Relaxed structures from a DFT study of Cl on C's site next to interstitial O in SiC (P63mc); 4H polytype, on the C site with 4 Si at 1.89 Å

They can include metastable forms, forms that only their symmetry keeps from distorting, and reference structures, such as a clean host or a free molecule. Many lattices were held, and may come from another functional. Learned potentials proposed many of the starting structures, and made any amorphous part.

A supercell with the defect (79 C, 1 Cl, 1 O and 80 Si atoms, charge +1), relaxed in r2SCAN:
161
Lattice="-6.1558 10.6622 0 7.6948 -2.6655 -10.0772 -12.3116 -5.3311 0" pbc="T T T"
Si -4.623 -7.981 -10.06
Si -7.692 -2.669 -10.073
Si -9.221 -0.017 -10.058
Si -6.152 -0.003 -10.076
Si 6.152 0.002 -10.073
Si -7.689 2.664 -10.076
Si -4.616 2.663 -10.076
Si 4.6 -2.627 -10.021
Si -1.557 2.631 -10.034
Si 1.565 2.629 -10.022
Si -3.115 5.329 -10.033
C -6.158 -5.33 -8.187
C -3.085 -5.344 -8.2
C -7.696 -2.666 -8.185
C -4.631 -2.665 -8.203
C -1.534 -2.662 -8.152
C 1.567 -2.657 -8.225
C 4.622 -2.645 -8.152
C -9.234 0.001 -8.182
C -6.159 -0.002 -8.19
C -3.103 0.012 -8.226
C 0.022 0.02 -8.225
C 3.084 0.003 -8.188
C -10.772 2.661 -8.185
C -7.696 2.662 -8.191
C -4.624 2.66 -8.183
C -1.554 2.652 -8.158
C 1.559 2.659 -8.152
C -6.158 5.302 -8.226
C -3.095 5.323 -8.158
C -0.002 5.328 -8.2
Si 0.07 -3.597 -7.655
Si -1.54 -0.805 -7.655
Si -4.628 -6.226 -7.557
Si -6.165 -3.557 -7.557
Si -3.127 -3.581 -7.604
Si -7.695 -0.892 -7.553
Si -4.623 -0.888 -7.569
Si 1.546 -0.885 -7.576
Si -9.232 1.777 -7.554
Si -6.16 1.773 -7.556
Si 0.006 1.787 -7.554
Si -7.697 4.436 -7.569
Si -1.545 4.438 -7.55
Si 1.537 4.444 -7.555
Si -3.067 7.108 -7.554
Si -0.001 7.102 -7.557
Si 4.618 -0.879 -7.538
Si -3.093 1.773 -7.546
Si 3.086 1.774 -7.539
Si -4.627 4.43 -7.545
C -1.534 -0.805 -5.796
C -6.082 7.071 -5.796
C -7.692 -6.215 -5.65
C -9.232 -3.555 -5.652
C -6.159 -3.556 -5.667
C -3.093 -3.563 -5.687
Si -1.5 -2.643 -5.678
C -10.774 -0.881 -5.663
C -7.697 -0.889 -5.66
C -4.621 -0.888 -5.675
C 1.545 -0.885 -5.673
C -12.309 1.769 -5.667
C -9.232 1.779 -5.663
C -6.16 1.775 -5.663
C 0.005 1.79 -5.662
C -10.777 4.438 -5.668
C -7.696 4.44 -5.675
C -1.546 4.438 -5.656
C -3.064 7.107 -5.663
C -3.088 1.764 -5.649
C -4.632 4.44 -5.648
Si 0.023 0.024 -5.063
Si -4.584 8.004 -5.063
Si -9.224 -5.326 -5.032
Si -6.152 -5.33 -5.03
Si -10.767 -2.651 -5.041
Si -7.699 -2.665 -5.035
Si -4.639 -2.65 -5.039
Si -9.234 0.004 -5.039
Si -6.161 0.001 -5.039
Si -3.083 -0.019 -5.049
Si -13.835 2.665 -5.043
Si -10.775 2.655 -5.041
Si -7.694 2.663 -5.039
Si -4.623 2.661 -5.036
Si -1.546 2.659 -5.035
Si -9.231 5.302 -5.039
Si -6.174 5.336 -5.048
Si -3.085 5.329 -5.035
Si -0.005 5.326 -5.037
Cl -1.04 -2.378 -3.644
C -4.754 -2.657 -3.172
C -10.769 -2.623 -3.153
C -9.233 0.009 -3.151
C -10.79 2.62 -3.154
C -13.808 2.655 -3.157
C -4.617 2.664 -3.152
C -9.293 5.203 -3.173
C -9.219 -5.324 -3.145
C -7.739 -2.665 -3.149
C -3.055 -0.08 -3.139
C -12.328 -0.018 -3.149
C -6.162 0.003 -3.149
C 0.071 0.098 -3.146
C -1.552 2.646 -3.146
C -7.691 2.661 -3.149
C -12.31 5.326 -3.147
C -3.095 5.33 -3.146
C -6.21 5.39 -3.139
C -4.494 8.007 -3.147
Si -10.72 -4.366 -2.517
Si -7.684 -4.443 -2.523
Si -12.327 -1.785 -2.519
Si -9.245 -1.756 -2.52
Si -6.231 -1.773 -2.527
Si -13.855 0.882 -2.52
Si -10.788 0.864 -2.521
Si -7.694 0.891 -2.522
Si -4.613 0.88 -2.52
Si -1.534 0.873 -2.497
Si -12.294 3.55 -2.525
Si -9.265 3.481 -2.529
Si -15.294 3.558 -2.516
Si -6.158 3.56 -2.52
Si -3.081 3.551 -2.517
Si -10.769 6.218 -2.513
Si -4.623 6.229 -2.497
Si -3.324 -1.805 -2.355
Si -7.839 6.015 -2.355
Si -5.778 9.101 -2.418
O -8.707 7.409 -2.261
C -10.768 -4.442 -0.624
C -12.319 -1.783 -0.626
C -9.243 -1.775 -0.621
C -6.178 -1.779 -0.63
C -13.855 0.888 -0.627
C -10.78 0.877 -0.622
C -7.697 0.886 -0.624
C -4.614 0.9 -0.631
C -1.544 0.886 -0.608
C -9.245 3.532 -0.631
C -6.143 3.548 -0.631
C -15.384 3.552 -0.622
C -12.317 3.554 -0.635
C -3.077 3.554 -0.624
C -13.849 6.211 -0.633
C -10.77 6.218 -0.608
C -4.619 6.214 -0.607
C -6.155 8.883 -0.631
C -7.67 6.117 -0.504
C -9.307 8.955 -0.504
Si -10.78 -2.666 -0.007
Si -7.704 -2.68 -0.022
Si -12.323 -0.005 -0.013
Si -9.238 -0.001 -0.006
Si -6.148 0.003 -0.025
Si -10.791 2.661 -0.023
Si -7.688 2.669 -0.025
Si -4.613 2.667 -0.003
Si -7.74 7.968 -0.024
